Relaxed point defects in Y6MoO12 (R-3)

Each is one defect in a periodic cell, named by the atoms that it adds and removes. Nearby atoms may have rearranged, and its site needn't be the most stable one. Unless it was free, the lattice is the bulk crystal's, which may come from another functional.

Ti in place of one Mo atom (Mo3O48TiY24, charge +1, atomic moments summing to 0.9 μB), loosely relaxed in r2SCAN:
76
Lattice="-4.8751 -8.4439 0 4.8751 -8.4439 0 0 -5.6293 12.4342" pbc="T T T"
Y -2.286 -10.899 0.206
Y 0.901 -13.247 0.275
Y 1.371 -9.411 0.274
Ti -4.683 -8.488 0.309
O -1.222 -12.946 0.606
O 2.118 -11.429 0.63
O -0.784 -9.38 0.663
O 3.261 -8.1 0.938
O -3.787 -7.063 1.032
O 0.472 -1.699 1.042
O -1.043 -6.863 2.074
O 1.603 -5.956 2.09
O -0.527 -4.094 2.135
O 0.796 -13.07 2.516
O -2.023 -11.002 2.469
O 1.244 -9.624 2.52
Y -1.434 -13.051 2.908
Y -0.842 -9.119 2.928
Y 2.306 -11.574 2.95
Mo -0.002 -5.669 3.167
Y 1.442 -15.066 3.321
Y -4.037 -10.653 3.327
Y 2.618 -8.053 3.281
O -0.761 -14.978 3.737
O 3.662 -10.011 3.727
O -2.88 -8.709 3.699
O 0.527 -7.181 4.185
O -1.607 -5.329 4.164
O 1.086 -4.439 4.188
O -1.082 -12.467 5.183
O 1.616 -11.552 5.202
O -0.536 -9.725 5.182
O 1.232 -15.284 5.597
O -4.074 -10.349 5.585
O 2.857 -8.151 5.578
Y -0.834 -14.722 6.023
Y 3.457 -10.204 5.973
Y -2.606 -8.805 5.974
Mo -0.009 -11.253 6.242
Y 2.559 -13.687 6.378
Y -3.397 -12.286 6.433
Y 0.86 -7.788 6.446
O 4.104 -12.18 6.782
O -1.237 -7.249 6.789
O -2.837 -14.345 6.895
O 0.489 -12.813 7.257
O -1.586 -10.926 7.299
O 1.064 -10.044 7.311
O -1.044 -18.083 8.244
O 1.596 -17.238 8.29
O -0.509 -15.342 8.345
O 2.786 -13.797 8.592
O -3.659 -12.439 8.73
O 0.771 -7.532 8.711
Y 4.006 -11.887 8.952
Y -1.483 -7.429 8.971
Y -2.628 -14.415 9.18
Mo -0.001 -16.893 9.342
Y 0.817 -13.426 9.543
Y -2.299 -10.864 9.561
Y 1.413 -9.471 9.575
O -1.256 -12.84 9.941
O 2.102 -11.546 10.017
O -0.83 -9.249 10.069
O 0.481 -18.511 10.393
O -1.581 -16.617 10.388
O 1.14 -15.703 10.404
O 3.903 -14.615 10.995
O 4.208 -13.291 10.956
O -3.199 -14.449 11.496
O 0.731 -13.142 11.799
O -2.02 -10.985 11.841
O 1.262 -9.684 11.827
Y -1.493 -13.067 12.236
Y 2.216 -11.638 12.3
Y -0.782 -9.238 12.342

Ti in place of one Mo atom (Mo7O96TiY48, charge -2), relaxed in r2SCAN:
152
Lattice="9.7502 -5.6293 -6.2171 -9.7502 -5.6293 -6.2171 0 11.2585 -6.2171" pbc="T T T"
Y 0.826 -2.136 -15.39
Y -2.264 0.354 -15.388
Y 1.437 1.785 -15.391
O -1.25 -1.624 -14.916
O 2.031 -0.268 -14.918
O -0.783 1.896 -14.917
O 1.077 -4.387 -14.514
O -4.339 1.259 -14.514
O 3.261 3.128 -14.514
O -3.281 -3.136 -13.478
O 4.356 -1.273 -13.479
O -1.073 4.41 -13.479
O 0.772 -1.881 -13.056
O -2.015 0.273 -13.055
O 1.244 1.609 -13.056
Y -1.446 -1.791 -12.658
Y 2.274 -0.357 -12.658
Y -0.828 2.15 -12.658
Ti 9.745 5.63 -12.431
Y 0.802 -7.87 -12.241
Y -2.282 -5.287 -12.215
Y 1.437 -3.838 -12.237
Y -4.043 0.676 -12.237
Y 5.72 0.669 -12.216
Y -7.22 3.243 -12.243
Y 2.606 3.165 -12.238
Y -3.44 4.621 -12.215
Y 6.414 4.63 -12.241
O -1.25 -7.23 -11.793
O 2.02 -5.894 -11.816
O -0.788 -3.74 -11.808
O -6.116 1.199 -11.816
O 3.633 1.189 -11.809
O 6.888 2.534 -11.794
O -2.845 2.554 -11.81
O -5.638 4.7 -11.792
O 4.096 4.698 -11.816
O 1.169 -9.995 -11.396
O -4.353 -4.35 -11.38
O 3.272 -2.5 -11.39
O -3.803 -1.583 -11.39
O 5.942 -1.592 -11.38
O -9.245 3.985 -11.395
O 0.53 4.085 -11.391
O -1.591 5.944 -11.379
O 8.075 6.01 -11.395
O -3.287 -8.726 -10.368
O 4.347 -6.906 -10.386
O -1.078 -1.22 -10.37
O -8.156 -0.31 -10.387
O 1.595 -0.323 -10.371
O -0.517 1.544 -10.371
O 9.199 1.516 -10.368
O -5.912 7.211 -10.368
O 3.809 7.219 -10.387
O 1.233 -4.009 -9.954
O -4.088 0.937 -9.954
O 2.855 3.073 -9.953
O 0.762 -7.503 -9.941
O -2.029 -5.351 -9.934
O 5.648 0.918 -9.935
O -6.88 3.093 -9.94
O -3.62 4.432 -9.934
O 6.117 4.412 -9.941
Y 2.272 -5.993 -9.559
Y -6.326 1.031 -9.56
Y 4.054 4.965 -9.559
Y -1.45 -7.417 -9.535
Y -0.839 -3.473 -9.535
Y 3.428 1.011 -9.536
Y -2.589 2.464 -9.536
Y 7.148 2.453 -9.535
Y -5.698 4.965 -9.535
Mo 0 0.001 -9.325
Y -4.054 -4.963 -9.091
Y 5.698 -4.965 -9.115
Y -7.149 -2.451 -9.115
Y 2.589 -2.463 -9.114
Y -3.429 -1.009 -9.114
Y 6.325 -1.028 -9.092
Y 0.839 3.475 -9.114
Y -2.273 5.993 -9.091
Y 1.449 7.417 -9.115
O -6.117 -4.409 -8.711
O 3.619 -4.431 -8.715
O -2.856 -3.071 -8.697
O 6.878 -3.091 -8.71
O -5.649 -0.916 -8.715
O 4.088 -0.935 -8.696
O -1.233 4.01 -8.696
O 2.028 5.352 -8.717
O -0.763 7.505 -8.71
O -3.808 -7.219 -8.264
O 5.91 -7.209 -8.281
O -9.2 -1.515 -8.282
O 0.517 -1.543 -8.279
O -1.596 0.325 -8.28
O 8.155 0.312 -8.264
O 1.077 1.221 -8.28
O -4.348 6.907 -8.264
O 3.289 8.723 -8.283
O -8.068 -6.015 -7.254
O 1.591 -5.943 -7.27
O -0.531 -4.084 -7.26
O 9.241 -3.984 -7.255
O -5.943 1.594 -7.27
O 3.803 1.584 -7.26
O -3.273 2.501 -7.259
O 4.352 4.351 -7.271
O -1.17 9.997 -7.255
O 5.639 -4.699 -6.857
O -6.889 -2.533 -6.857
O 1.249 7.233 -6.857
O -4.096 -4.697 -6.835
O 2.846 -2.553 -6.84
O -3.634 -1.188 -6.841
O 6.115 -1.199 -6.835
O 0.788 3.741 -6.842
O -2.02 5.896 -6.834
Y -6.417 -4.63 -6.41
Y 3.439 -4.62 -6.435
Y -2.607 -3.164 -6.413
Y 7.216 -3.238 -6.41
Y -5.721 -0.668 -6.435
Y 4.042 -0.673 -6.412
Y -1.437 3.839 -6.413
Y 2.281 5.29 -6.435
Y -0.803 7.871 -6.409
Mo 0 -5.629 -6.216
Mo -4.875 2.815 -6.216
Mo 4.875 2.815 -6.216
Y 0.828 -2.148 -5.992
Y -2.275 0.358 -5.992
Y 1.446 1.792 -5.992
O -1.244 -1.608 -5.595
O 2.014 -0.271 -5.595
O -0.773 1.883 -5.594
O 1.074 -4.409 -5.172
O -4.357 1.275 -5.171
O 3.281 3.138 -5.172
O -3.262 -3.127 -4.137
O 4.34 -1.259 -4.136
O -1.078 4.388 -4.136
O 0.782 -1.895 -3.734
O -2.032 0.269 -3.732
O 1.248 1.625 -3.733
Y -1.438 -1.783 -3.26
Y 2.263 -0.352 -3.258
Y -0.827 2.138 -3.26
Mo -4.876 -2.814 -3.108
Mo 4.875 -2.814 -3.108
Mo -0.001 5.63 -3.108

Ti in place of one Mo atom (Mo7O96TiY48), relaxed in r2SCAN:
152
Lattice="9.7502 -5.6293 -6.2171 -9.7502 -5.6293 -6.2171 0 11.2585 -6.2171" pbc="T T T"
Ti 0.132 -0.026 -18.448
Y 0.817 -2.176 -15.355
Y -2.26 0.365 -15.379
Y 1.454 1.829 -15.356
O 1.991 -0.256 -14.967
O -1.246 -1.619 -14.927
O -0.77 1.906 -14.926
O 1.06 -4.468 -14.469
O -4.349 1.275 -14.516
O 3.292 3.169 -14.502
O -3.271 -3.154 -13.493
O 4.349 -1.242 -13.493
O -1.079 4.43 -13.482
O 0.781 -1.882 -13.085
O -2.004 0.279 -13.067
O 1.257 1.641 -13.083
Y -1.454 -1.791 -12.661
Y 2.271 -0.334 -12.678
Y -0.826 2.163 -12.66
Mo 4.866 -2.796 -12.448
Y -4.032 0.685 -12.25
Y -7.179 3.217 -12.257
Y 0.913 -7.654 -12.161
Y -2.282 -5.294 -12.231
Y 1.458 -3.798 -12.221
Y 5.703 0.675 -12.236
Y 2.604 3.194 -12.233
Y -3.433 4.632 -12.219
Y 6.328 4.663 -12.201
O -1.216 -7.301 -11.841
O 2.084 -5.84 -11.776
O -0.775 -3.752 -11.83
O -6.113 1.194 -11.821
O 3.632 1.212 -11.825
O -2.846 2.567 -11.821
O 6.946 2.589 -11.849
O -5.638 4.711 -11.795
O 4.097 4.725 -11.806
O 1.087 -9.875 -11.453
O -9.337 3.916 -11.451
O -4.354 -4.357 -11.402
O 3.275 -2.468 -11.402
O -3.787 -1.584 -11.42
O 5.948 -1.59 -11.397
O 0.526 4.099 -11.404
O -1.589 5.979 -11.378
O 8.116 5.994 -11.377
O -3.298 -8.728 -10.386
O 4.38 -6.872 -10.367
O -1.059 -1.226 -10.395
O 1.603 -0.31 -10.398
O -0.507 1.561 -10.389
O -5.949 7.24 -10.361
O 3.796 7.239 -10.386
O -8.149 -0.363 -10.336
O 9.202 1.486 -10.315
O -2.034 -5.371 -9.972
O 1.246 -3.985 -9.952
O -4.084 0.942 -9.971
O 5.667 0.926 -9.973
O -6.917 3.088 -9.968
O 2.86 3.094 -9.959
O 0.78 -7.445 -9.912
O 6.109 4.427 -9.94
O -3.618 4.467 -9.941
Y -0.837 -3.482 -9.556
Y -6.307 1.027 -9.567
Y 3.431 1.029 -9.551
Y -2.59 2.479 -9.556
Y -1.455 -7.425 -9.543
Y 2.307 -5.945 -9.505
Y 7.136 2.479 -9.542
Y -5.71 4.974 -9.546
Y 4.041 4.994 -9.542
Mo 0.007 0.009 -9.351
Mo 9.745 -0.062 -9.292
Y -3.428 -1.019 -9.158
Y -4.065 -4.972 -9.122
Y 5.706 -4.959 -9.124
Y -7.163 -2.447 -9.115
Y 2.592 -2.427 -9.121
Y 6.311 -1.033 -9.103
Y 0.836 3.483 -9.132
Y -2.274 6.034 -9.116
Y 1.422 7.44 -9.1
O -6.131 -4.408 -8.705
O 3.642 -4.385 -8.713
O -2.858 -3.086 -8.732
O 6.921 -3.085 -8.699
O -5.648 -0.913 -8.728
O 4.1 -0.909 -8.698
O -1.233 4.046 -8.725
O 2.013 5.371 -8.719
O -0.83 7.65 -8.587
O -3.811 -7.22 -8.272
O 5.984 -7.217 -8.283
O -9.289 -1.659 -8.256
O 0.522 -1.519 -8.29
O 8.151 0.242 -8.258
O -1.605 0.336 -8.333
O 1.085 1.225 -8.299
O -4.334 6.924 -8.283
O 3.26 8.737 -8.289
O 1.611 -5.917 -7.252
O -0.523 -4.084 -7.283
O -5.957 1.628 -7.298
O 3.793 1.596 -7.27
O -3.274 2.506 -7.282
O 4.357 4.35 -7.282
O -8.046 -6.016 -7.165
O -4.1 -4.696 -6.858
O 5.618 -4.686 -6.854
O -3.628 -1.198 -6.882
O 0.79 3.74 -6.856
O -6.87 -2.496 -6.847
O 2.847 -2.526 -6.848
O 6.11 -1.226 -6.821
O -2.025 5.874 -6.831
O 1.267 7.2 -6.837
Y -2.602 -3.17 -6.461
Y -5.677 -0.626 -6.451
Y -1.439 3.82 -6.465
Y -6.361 -4.6 -6.424
Y 3.418 -4.586 -6.422
Y 7.144 -3.225 -6.402
Y 4.042 -0.655 -6.408
Y 2.306 5.255 -6.432
Y -0.787 7.643 -6.321
Mo -0.003 -5.614 -6.221
Mo 4.879 2.813 -6.229
Y -2.302 0.377 -6.089
Y 0.835 -2.131 -6.012
Y 1.476 1.789 -6.023
O -0.761 1.87 -5.654
O -1.248 -1.604 -5.642
O 2.024 -0.265 -5.578
O 1.055 -4.384 -5.161
O -4.391 1.281 -5.21
O 3.292 3.14 -5.178
O -3.275 -3.121 -4.177
O -1.054 4.385 -4.186
O 4.335 -1.245 -4.127
O -2.101 0.294 -3.875
O 0.757 -1.88 -3.746
O 1.237 1.627 -3.744
Y -1.47 -1.741 -3.408
Y -0.856 2.123 -3.432
Y 2.246 -0.347 -3.251
Mo -4.864 -2.792 -3.113
Mo 4.865 -2.802 -3.108
O -0.784 0.929 -1.362
O -1.167 -0.521 -1.348

Ce in place of one Mo atom (CeMo3O48Y24), loosely relaxed in r2SCAN:
76
Lattice="-4.8751 -8.4439 0 4.8751 -8.4439 0 0 -5.6293 12.4342" pbc="T T T"
Y -2.222 -10.958 0.185
Y 0.965 -13.184 0.274
Y 1.405 -9.377 0.278
Ce -4.757 -8.484 0.309
O -1.177 -12.992 0.59
O 2.197 -11.389 0.635
O -0.759 -9.388 0.672
O -3.558 -6.866 1.023
O 0.563 -1.997 1.037
O 3.033 -7.971 1.138
O -0.99 -6.905 2.105
O 1.554 -5.852 2.054
O -0.587 -4.135 2.165
O 0.795 -13.027 2.539
O -1.98 -11.028 2.489
O 1.237 -9.652 2.565
Y -1.413 -13.076 2.887
Y -0.845 -9.143 2.919
Y 2.318 -11.559 2.969
Mo 0.021 -5.673 3.146
Y 1.485 -15.032 3.318
Y -4.011 -10.708 3.333
Y 2.577 -8.068 3.363
O -0.753 -14.996 3.737
O 3.696 -10.001 3.729
O -2.912 -8.712 3.655
O 0.553 -7.176 4.218
O -1.616 -5.339 4.171
O 1.094 -4.44 4.211
O -1.079 -12.465 5.171
O 1.634 -11.544 5.22
O -0.562 -9.737 5.167
O 1.238 -15.287 5.597
O -4.053 -10.35 5.597
O 2.874 -8.161 5.634
Y -0.82 -14.718 6.025
Y 3.489 -10.211 5.997
Y -2.606 -8.788 5.978
Mo -0.014 -11.25 6.236
Y 2.568 -13.684 6.356
Y -3.397 -12.286 6.447
Y 0.856 -7.761 6.463
O 4.117 -12.193 6.786
O -1.235 -7.252 6.8
O -2.822 -14.336 6.885
O 0.471 -12.821 7.23
O -1.581 -10.932 7.297
O 1.032 -10.017 7.285
O -1.038 -18.125 8.234
O 1.618 -17.234 8.289
O -0.508 -15.354 8.319
O 2.759 -13.8 8.538
O -3.65 -12.439 8.729
O 0.767 -7.489 8.714
Y 3.988 -11.93 8.981
Y -1.469 -7.389 9.021
Y -2.596 -14.407 9.17
Mo 0 -16.909 9.34
Y 0.821 -13.425 9.53
Y -2.29 -10.848 9.553
Y 1.411 -9.461 9.551
O -1.242 -12.822 9.913
O 1.987 -11.53 9.881
O -0.815 -9.232 10.065
O 0.497 -18.519 10.388
O -1.591 -16.67 10.351
O 1.042 -15.743 10.423
O 3.435 -14.555 11.046
O 3.894 -13.132 10.991
O -3.025 -14.527 11.467
O 0.724 -13.13 11.779
O -1.982 -10.971 11.801
O 1.319 -9.735 11.78
Y -1.458 -13.051 12.233
Y 2.262 -11.683 12.211
Y -0.703 -9.294 12.351

Ce in place of one Mo atom (CeMo3O48Y24, charge +2), loosely relaxed in r2SCAN:
76
Lattice="-4.8751 -8.4439 0 4.8751 -8.4439 0 0 -5.6293 12.4342" pbc="T T T"
Y 0.95 -13.169 0.248
Y -2.216 -10.959 0.173
Y 1.404 -9.393 0.266
Ce -4.749 -8.482 0.335
O -1.191 -12.993 0.595
O 2.2 -11.396 0.636
O -0.756 -9.393 0.682
O -3.574 -6.859 1
O 0.536 -1.996 1.022
O 3.038 -7.996 1.132
O -1.023 -6.894 2.113
O 1.553 -5.889 2.059
O -0.557 -4.12 2.173
O 0.79 -13.037 2.528
O -1.993 -11.029 2.476
O 1.239 -9.65 2.557
Y -1.416 -13.073 2.9
Y -0.849 -9.143 2.938
Y 2.319 -11.581 2.975
Mo 0.026 -5.681 3.158
Y 1.507 -15.033 3.32
Y -4.027 -10.732 3.324
Y 2.572 -8.056 3.364
O -0.737 -15.002 3.733
O 3.68 -9.996 3.726
O -2.921 -8.725 3.656
O 0.534 -7.181 4.218
O -1.617 -5.311 4.164
O 1.105 -4.456 4.209
O -1.083 -12.466 5.177
O 1.632 -11.553 5.221
O -0.548 -9.718 5.18
O 1.25 -15.283 5.593
O -4.073 -10.354 5.58
O 2.871 -8.148 5.628
Y -0.81 -14.712 6.042
Y 3.46 -10.207 6.01
Y -2.606 -8.805 5.988
Mo -0.014 -11.25 6.235
Y 2.562 -13.654 6.346
Y -3.376 -12.292 6.436
Y 0.836 -7.786 6.446
O 4.133 -12.184 6.797
O -1.25 -7.237 6.813
O -2.834 -14.353 6.89
O 0.47 -12.82 7.238
O -1.589 -10.918 7.286
O 1.048 -10.024 7.287
O -1.049 -18.111 8.238
O 1.611 -17.238 8.283
O -0.498 -15.338 8.327
O 2.775 -13.773 8.548
O -3.627 -12.45 8.736
O 0.749 -7.497 8.713
Y 4.025 -11.902 8.987
Y -1.494 -7.387 9.032
Y -2.59 -14.436 9.184
Mo 0.004 -16.906 9.333
Y 0.805 -13.455 9.507
Y -2.289 -10.83 9.537
Y 1.43 -9.462 9.528
O -1.248 -12.821 9.915
O 2.009 -11.545 9.909
O -0.804 -9.23 10.067
O -1.592 -16.643 10.345
O 0.488 -18.517 10.378
O 1.079 -15.742 10.409
O 3.458 -14.506 11.035
O 3.91 -13.115 10.999
O -3.029 -14.523 11.484
O 0.715 -13.139 11.766
O -1.99 -10.976 11.789
O 1.324 -9.743 11.769
Y 2.262 -11.691 12.226
Y -1.458 -13.049 12.251
Y -0.705 -9.308 12.362

Ce in place of one Mo atom (CeMo3O48Y24, charge +1, atomic moments summing to 0.9 μB), loosely relaxed in r2SCAN:
76
Lattice="-4.8751 -8.4439 0 4.8751 -8.4439 0 0 -5.6293 12.4342" pbc="T T T"
Y -2.215 -10.961 0.18
Y 0.957 -13.17 0.267
Y 1.396 -9.388 0.286
Ce -4.747 -8.488 0.344
O -1.183 -12.991 0.594
O 2.203 -11.39 0.636
O -0.762 -9.391 0.676
O -3.573 -6.862 1.009
O 0.546 -2.004 1.023
O 3.04 -7.988 1.139
O -1.005 -6.894 2.106
O 1.555 -5.874 2.064
O -0.568 -4.123 2.174
O 0.793 -13.031 2.534
O -1.991 -11.029 2.481
O 1.237 -9.648 2.564
Y -1.415 -13.072 2.901
Y -0.85 -9.147 2.927
Y 2.318 -11.563 2.975
Mo 0.021 -5.678 3.161
Y 1.489 -15.028 3.328
Y -4.016 -10.719 3.34
Y 2.574 -8.065 3.373
O -2.918 -8.712 3.65
O -0.747 -14.998 3.737
O 3.693 -9.998 3.727
O 0.541 -7.176 4.225
O -1.615 -5.323 4.173
O 1.101 -4.45 4.215
O -1.081 -12.465 5.181
O 1.634 -11.547 5.225
O -0.555 -9.727 5.178
O 1.245 -15.282 5.599
O -4.054 -10.351 5.594
O 2.874 -8.157 5.636
Y -0.817 -14.718 6.032
Y 3.483 -10.209 5.996
Y -2.603 -8.793 5.979
Mo -0.012 -11.25 6.24
Y 2.563 -13.665 6.354
Y -3.38 -12.289 6.442
Y 0.851 -7.776 6.457
O 4.129 -12.189 6.796
O -1.24 -7.237 6.82
O -2.828 -14.347 6.9
O 0.476 -12.819 7.244
O -1.582 -10.928 7.301
O 1.041 -10.02 7.297
O -1.043 -18.116 8.239
O 1.615 -17.235 8.288
O -0.497 -15.346 8.329
O 2.771 -13.778 8.557
O -3.636 -12.447 8.742
O 0.759 -7.494 8.724
Y 4.028 -11.905 8.977
Y -1.483 -7.394 9.031
Y -2.585 -14.423 9.182
Mo 0.006 -16.909 9.339
Y 0.802 -13.456 9.526
Y -2.285 -10.843 9.548
Y 1.42 -9.457 9.534
O -1.242 -12.822 9.918
O 2.017 -11.545 9.915
O -0.81 -9.232 10.07
O -1.593 -16.657 10.348
O 0.493 -18.521 10.385
O 1.067 -15.745 10.422
O 3.443 -14.517 11.041
O 3.904 -13.125 10.995
O -3.035 -14.524 11.478
O 0.726 -13.137 11.776
O -1.989 -10.978 11.8
O 1.321 -9.747 11.772
Y -1.456 -13.057 12.241
Y 2.261 -11.687 12.244
Y -0.707 -9.311 12.361

Ce in place of one Mo atom (CeMo7O96Y48, charge -2), relaxed in r2SCAN:
152
Lattice="9.7502 -5.6293 -6.2171 -9.7502 -5.6293 -6.2171 0 11.2585 -6.2171" pbc="T T T"
Y 0.852 -2.172 -15.365
Y -2.306 0.348 -15.364
Y 1.453 1.822 -15.364
O -1.233 -1.618 -14.933
O 2.018 -0.259 -14.934
O -0.786 1.878 -14.932
O 1.081 -4.377 -14.513
O -4.33 1.252 -14.513
O 3.249 3.123 -14.514
O -3.273 -3.133 -13.471
O 4.353 -1.268 -13.473
O -1.079 4.403 -13.472
O 0.782 -1.879 -13.049
O -2.015 0.263 -13.047
O 1.237 1.612 -13.048
Y -1.434 -1.795 -12.663
Y 2.274 -0.348 -12.662
Y -0.835 2.142 -12.662
Y 0.814 -7.78 -12.237
Y -2.284 -5.278 -12.215
Y 1.448 -3.83 -12.23
Y -4.041 0.661 -12.229
Y 5.712 0.659 -12.215
Y -7.143 3.186 -12.238
Y 2.592 3.169 -12.23
Y -3.429 4.616 -12.214
Y 6.331 4.593 -12.237
O -1.268 -7.208 -11.774
O 2.032 -5.878 -11.806
O -0.779 -3.74 -11.812
O -6.107 1.179 -11.805
O 3.628 1.196 -11.812
O -2.849 2.545 -11.812
O 6.876 2.506 -11.773
O -5.61 4.703 -11.774
O 4.074 4.698 -11.806
O 1.327 -9.825 -11.374
O -4.354 -4.351 -11.386
O 3.277 -2.497 -11.388
O -3.805 -1.587 -11.388
O 5.947 -1.598 -11.385
O -9.171 3.762 -11.375
O 0.523 4.086 -11.386
O -1.591 5.949 -11.386
O 7.843 6.062 -11.372
O -3.303 -8.676 -10.365
O 4.339 -6.913 -10.394
O -1.076 -1.22 -10.373
O -8.156 -0.303 -10.393
O 1.595 -0.322 -10.373
O -0.519 1.543 -10.373
O 9.166 1.477 -10.366
O -5.862 7.199 -10.366
O 3.818 7.215 -10.394
O 1.238 -4 -9.955
O -4.081 0.927 -9.954
O 2.845 3.071 -9.954
O 0.745 -7.465 -9.911
O -2.021 -5.341 -9.931
O 5.636 0.918 -9.932
O -6.836 3.086 -9.911
O -3.614 4.42 -9.931
O 6.092 4.375 -9.91
Y 2.277 -5.983 -9.55
Y -6.318 1.019 -9.55
Y -1.453 -7.413 -9.53
Y -0.832 -3.47 -9.538
Y 3.423 1.015 -9.537
Y 7.147 2.447 -9.53
Y -2.59 2.455 -9.537
Y -5.693 4.966 -9.531
Y 4.042 4.963 -9.549
Mo 0 0 -9.325
Y -4.043 -4.963 -9.102
Y 5.693 -4.967 -9.12
Y 2.589 -2.455 -9.114
Y -7.147 -2.447 -9.121
Y -3.423 -1.016 -9.114
Y 6.318 -1.019 -9.101
Y 0.832 3.469 -9.113
Y -2.277 5.982 -9.101
Y 1.453 7.413 -9.121
O -6.093 -4.376 -8.74
O 3.613 -4.42 -8.719
O -2.845 -3.072 -8.697
O 6.836 -3.087 -8.74
O -5.637 -0.919 -8.719
O 4.081 -0.928 -8.697
O -1.238 4 -8.696
O 2.02 5.34 -8.72
O -0.745 7.464 -8.74
O -3.818 -7.215 -8.257
O 5.862 -7.2 -8.285
O -9.166 -1.478 -8.285
O 0.518 -1.543 -8.278
O -1.596 0.321 -8.278
O 8.156 0.302 -8.258
O 1.076 1.219 -8.278
O -4.34 6.913 -8.257
O 3.303 8.676 -8.286
O -7.845 -6.062 -7.278
O 1.591 -5.95 -7.265
O -0.524 -4.087 -7.264
O 9.171 -3.762 -7.276
O -5.947 1.597 -7.266
O 3.805 1.587 -7.264
O -3.277 2.496 -7.263
O 4.353 4.351 -7.265
O -1.328 9.824 -7.277
O 5.609 -4.703 -6.877
O -6.877 -2.507 -6.878
O 1.267 7.208 -6.877
O -4.074 -4.7 -6.845
O 2.849 -2.546 -6.839
O -3.628 -1.196 -6.839
O 6.107 -1.18 -6.845
O 0.779 3.74 -6.838
O -2.032 5.877 -6.845
Y -6.331 -4.593 -6.413
Y 3.429 -4.618 -6.436
Y -2.593 -3.17 -6.421
Y 7.143 -3.187 -6.413
Y -5.712 -0.66 -6.436
Y 4.04 -0.662 -6.422
Y -1.449 3.829 -6.421
Y 2.283 5.277 -6.436
Y -0.814 7.78 -6.414
Mo 0 -5.629 -6.217
Ce 9.748 -5.63 -6.217
Mo -4.875 2.814 -6.217
Mo 4.875 2.814 -6.217
Y 0.835 -2.142 -5.989
Y -2.275 0.348 -5.988
Y 1.434 1.794 -5.988
O -1.237 -1.613 -5.603
O 2.015 -0.263 -5.603
O -0.782 1.878 -5.601
O 1.079 -4.404 -5.179
O -4.354 1.267 -5.178
O 3.273 3.132 -5.18
O -3.249 -3.123 -4.137
O 4.33 -1.252 -4.138
O -1.081 4.376 -4.138
O 0.785 -1.878 -3.718
O -2.018 0.259 -3.718
O 1.233 1.617 -3.717
Y -1.454 -1.822 -3.287
Y 2.306 -0.349 -3.287
Y -0.852 2.171 -3.286
Mo -4.875 -2.815 -3.108
Mo 4.875 -2.815 -3.108
Mo 0 5.629 -3.108

Ba in place of one Y atom (BaMo4O48Y23, charge -1), loosely relaxed in r2SCAN:
76
Lattice="-4.8751 -8.4439 0 4.8751 -8.4439 0 0 -5.6293 12.4342" pbc="T T T"
Y 0.843 -13.412 0.206
Y -2.292 -10.915 0.212
Y 1.424 -9.485 0.202
O -1.239 -12.902 0.613
O 2.029 -11.533 0.624
O -0.79 -9.381 0.617
O 3.261 -8.145 0.993
O -3.769 -7.221 0.975
O 0.523 -1.525 1.053
O 1.582 -5.955 2.035
O -0.487 -4.058 2.043
O -1.104 -6.85 2.069
O 0.811 -13.145 2.469
O -2.01 -11.023 2.452
O 1.236 -9.668 2.466
Y -1.414 -13.092 2.862
Y 2.309 -11.634 2.9
Y -0.832 -9.141 2.9
Mo 0.014 -5.624 3.121
Y 1.502 -15.124 3.237
Y -4.033 -10.632 3.308
Y 2.578 -8.108 3.293
O -0.723 -15.104 3.47
O 3.652 -10.067 3.692
O -2.849 -8.773 3.674
O 0.471 -7.138 4.141
O -1.547 -5.193 4.128
O 1.136 -4.42 4.152
O -0.988 -12.258 5.037
O 1.624 -11.527 5.168
O -0.5 -9.578 5.23
O 1.494 -15.277 5.424
O 2.641 -8.289 5.482
O -4.115 -10.31 5.582
Ba -0.813 -14.716 6.041
Y 3.395 -10.225 5.971
Y -2.57 -8.803 5.966
Mo 0.022 -11.225 6.218
Y 2.636 -13.722 6.43
Y -3.489 -12.251 6.45
Y 0.757 -7.813 6.455
O -3.143 -14.322 6.907
O 4.077 -12.154 6.86
O -1.287 -7.255 6.93
O 0.591 -12.7 7.293
O -1.599 -10.971 7.258
O 1.088 -9.998 7.292
O -1.056 -18.06 8.256
O 1.555 -17.217 8.269
O -0.554 -15.266 8.564
O 2.839 -13.79 8.718
O -3.671 -12.396 8.731
O 0.755 -7.533 8.779
Y -2.699 -14.378 9.132
Y 4.001 -11.902 9.12
Y -1.496 -7.432 9.15
Mo -0.009 -16.904 9.368
Y -2.286 -10.884 9.54
Y 0.8 -13.439 9.562
Y 1.419 -9.464 9.557
O -1.274 -12.846 9.954
O 2.001 -11.528 9.967
O -0.794 -9.379 9.962
O 0.54 -18.433 10.41
O 1.174 -15.702 10.401
O -1.576 -16.711 10.456
O -0.529 -20.994 11.362
O 3.842 -15.317 11.374
O -3.264 -14.43 11.382
O 0.763 -13.16 11.812
O -2.013 -10.989 11.819
O 1.229 -9.666 11.834
Y -1.475 -13.062 12.23
Y 2.271 -11.633 12.226
Y -0.832 -9.115 12.237
Mo 4.862 -14.087 12.427
